Relaxed structures: Pnnm PtO2(010) on Pnma YCrO3(100)

3 cells of PtO2(010) on 1 of YCrO3(100), with [101] along [001]; the film is strained by −2.8% and −5.0% in the plane and +5.0% along its normal. The learned potential PET-MAD placed the film on the substrate, for up to three pairs of terminations. DFT then relaxed up to 6 Å on each side of the interface, with the rest of the substrate held and the rest of the film rigid, and the same atoms of each slab alone.

The interface (14 Cr, 102 O, 30 Pt and 14 Y atoms), relaxed in r2SCAN+rVV10:
160
Lattice="5.2268 0 0 0 7.5238 0 0 0 56" pbc="T T F"
O 3.489 0.15 6.696
O 3.488 3.614 6.693
O 0.537 1.883 7.301
Y 2.733 5.644 7.295
O 4.915 5.644 7.632
Cr 5.102 0.126 7.67
Cr 5.1 3.639 7.668
Y 2.654 1.884 7.813
O 1.548 4.156 8.648
O 1.55 7.13 8.648
O 4.226 3.375 9.347
O 4.228 0.383 9.35
Y 0.137 5.643 9.944
O 2.045 1.882 10.116
Cr 2.589 0.023 10.332
Cr 2.589 3.741 10.332
O 3.14 5.643 10.47
Y 5.125 1.881 10.757
O 1.024 4.178 11.461
O 1.025 7.107 11.462
O 3.621 0.408 12.028
O 3.621 3.354 12.028
Y 2.518 5.643 12.747
O 0.557 1.881 12.928
Cr 0 0 13.124
Cr 0 3.762 13.124
O 4.67 5.643 13.32
Y 2.709 1.881 13.501
O 1.606 4.17 14.22
O 1.606 7.116 14.22
O 4.219 0.408 14.792
O 4.219 3.354 14.792
Y 0.095 5.643 15.51
O 2.056 1.881 15.691
Cr 2.613 0 15.888
Cr 2.613 3.762 15.888
O 3.171 5.643 16.084
Y 5.132 1.881 16.265
O 1.008 4.17 16.983
O 1.008 7.116 16.983
O 3.621 0.408 17.555
O 3.621 3.354 17.555
Y 2.518 5.643 18.274
O 0.557 1.881 18.455
Cr 0 0 18.651
Cr 0 3.762 18.651
O 4.67 5.643 18.847
Y 2.709 1.881 19.028
O 1.606 4.17 19.747
O 1.606 7.116 19.747
O 4.214 0.391 20.299
O 4.226 3.365 20.287
Y 0.12 5.622 21.053
O 2.127 1.883 21.291
Cr 2.643 3.807 21.402
Cr 2.64 7.493 21.417
O 3.19 5.655 21.569
Y 5.155 1.864 21.702
O 1.04 7.091 22.541
O 1.118 4.205 22.602
O 3.704 3.514 22.959
O 3.661 0.217 23.107
O 0.397 1.865 23.797
Y 2.453 5.758 23.824
Cr 5.175 3.717 24.231
Cr 0.102 0.017 24.317
Y 2.623 1.929 24.292
O 0.262 5.581 24.887
O 1.77 0.173 25.233
O 3.781 3.329 25.457
O 4.28 0.738 25.73
O 1.077 3.191 25.775
O 2.887 5.58 25.984
Pt 1.236 4.877 26.823
Pt 4.744 2.365 26.872
Pt 2.93 7.323 26.871
O 3.334 1.478 27.952
O 5.101 3.965 27.972
O 1.609 6.426 28.018
O 0.768 1.414 28.079
O 2.475 3.961 28.064
O 4.251 6.491 28.085
Pt 2.088 2.379 29.212
Pt 3.825 4.888 29.205
Pt 0.355 7.385 29.233
O 1.695 0.801 30.369
O 4.297 0.803 30.425
O 0.808 3.305 30.429
O 3.421 3.313 30.358
O 2.553 5.819 30.429
O 5.157 5.8 30.371
Pt 4.702 2.382 31.576
Pt 1.219 4.885 31.578
Pt 2.965 7.397 31.579
O 3.364 1.457 32.718
O 5.107 3.965 32.718
O 1.622 6.472 32.718
O 0.753 1.456 32.801
O 2.496 3.964 32.801
O 4.238 6.472 32.801
Pt 2.098 2.371 33.948
Pt 3.84 4.879 33.948
Pt 0.355 7.387 33.948
O 1.703 0.775 35.093
O 3.446 3.283 35.093
O 5.188 5.791 35.093
O 4.316 0.776 35.175
O 0.832 3.284 35.175
O 2.574 5.792 35.175
Pt 4.713 2.369 36.323
Pt 1.228 4.877 36.323
Pt 2.97 7.385 36.323
O 3.364 1.457 37.469
O 5.107 3.965 37.469
O 1.622 6.472 37.469
O 0.753 1.456 37.551
O 2.496 3.964 37.551
O 4.238 6.472 37.551
Pt 2.098 2.371 38.699
Pt 3.84 4.879 38.699
Pt 0.355 7.387 38.699
O 1.703 0.775 39.843
O 3.446 3.283 39.843
O 5.188 5.791 39.843
O 4.316 0.776 39.926
O 0.832 3.284 39.926
O 2.574 5.792 39.926
Pt 4.713 2.369 41.073
Pt 1.228 4.877 41.073
Pt 2.97 7.385 41.073
O 3.364 1.457 42.219
O 5.107 3.965 42.219
O 1.622 6.472 42.219
O 0.753 1.456 42.301
O 2.496 3.964 42.301
O 4.238 6.472 42.301
Pt 2.098 2.371 43.449
Pt 3.84 4.879 43.449
Pt 0.355 7.387 43.449
O 1.698 0.785 44.595
O 4.299 0.794 44.64
O 0.814 3.302 44.64
O 3.44 3.293 44.595
O 2.556 5.81 44.64
O 5.183 5.801 44.595
Pt 4.722 2.367 45.809
Pt 1.238 4.875 45.809
Pt 2.98 7.383 45.809
O 0.812 1.421 46.925
O 2.555 3.929 46.925
O 4.297 6.437 46.925
O 3.428 1.411 47.055
O 5.17 3.919 47.055
O 1.685 6.427 47.055
Pt 2.051 2.418 48.126
Pt 3.793 4.926 48.126
Pt 0.309 7.434 48.126
O 1.416 0.994 49.296
O 3.158 3.502 49.296
O 4.9 6.01 49.296

The strained slab of Pnnm PtO2(010) alone (60 O and 30 Pt atoms), relaxed in r2SCAN+rVV10:
90
Lattice="5.2268 0 0 0 7.5238 0 0 0 38.4" pbc="T T F"
O 4.071 1.013 7.389
O 0.587 3.521 7.389
O 2.329 6.029 7.389
Pt 4.704 2.46 8.553
Pt 1.219 4.968 8.552
Pt 2.962 7.476 8.553
O 0.798 1.444 9.699
O 3.436 1.474 9.748
O 2.54 3.952 9.699
O 5.179 3.982 9.748
O 1.694 6.49 9.748
O 4.282 6.46 9.699
Pt 2.108 2.39 10.897
Pt 3.85 4.898 10.897
Pt 0.366 7.406 10.897
O 1.689 0.812 12.052
O 4.3 0.806 12.127
O 0.815 3.314 12.127
O 3.431 3.32 12.052
O 2.558 5.822 12.127
O 5.173 5.828 12.052
Pt 4.7 2.392 13.267
Pt 1.216 4.9 13.267
Pt 2.958 7.408 13.267
O 3.36 1.468 14.405
O 5.102 3.976 14.405
O 1.617 6.484 14.405
O 0.749 1.468 14.487
O 2.491 3.976 14.487
O 4.233 6.484 14.487
Pt 2.093 2.382 15.635
Pt 3.835 4.89 15.635
Pt 0.35 7.398 15.635
O 1.698 0.787 16.779
O 3.441 3.295 16.779
O 5.183 5.803 16.779
O 4.311 0.788 16.862
O 0.827 3.296 16.862
O 2.569 5.804 16.862
Pt 4.708 2.381 18.01
Pt 1.223 4.889 18.01
Pt 2.965 7.397 18.01
O 0.749 1.468 19.238
O 3.36 1.468 19.155
O 2.491 3.976 19.238
O 5.102 3.976 19.155
O 1.617 6.484 19.155
O 4.233 6.484 19.238
Pt 2.093 2.382 20.385
Pt 3.835 4.89 20.385
Pt 0.35 7.398 20.385
O 1.698 0.787 21.529
O 3.441 3.295 21.529
O 5.183 5.803 21.529
O 4.311 0.788 21.612
O 0.827 3.296 21.612
O 2.569 5.804 21.612
Pt 4.708 2.381 22.76
Pt 1.223 4.889 22.76
Pt 2.965 7.397 22.76
O 3.36 1.468 23.906
O 5.102 3.976 23.906
O 1.617 6.484 23.906
O 0.749 1.468 23.988
O 2.491 3.976 23.988
O 4.233 6.484 23.988
Pt 2.093 2.382 25.136
Pt 3.835 4.89 25.136
Pt 0.35 7.398 25.136
O 1.693 0.796 26.282
O 4.294 0.806 26.327
O 0.809 3.314 26.327
O 3.435 3.304 26.282
O 2.552 5.822 26.327
O 5.178 5.812 26.282
Pt 4.717 2.379 27.496
Pt 1.233 4.887 27.496
Pt 2.975 7.395 27.496
O 0.807 1.432 28.611
O 2.55 3.94 28.611
O 4.292 6.448 28.611
O 3.423 1.422 28.741
O 5.165 3.93 28.741
O 1.68 6.438 28.741
Pt 2.046 2.429 29.813
Pt 3.788 4.937 29.813
Pt 0.304 7.445 29.813
O 1.411 1.006 30.983
O 3.153 3.514 30.983
O 4.895 6.022 30.983
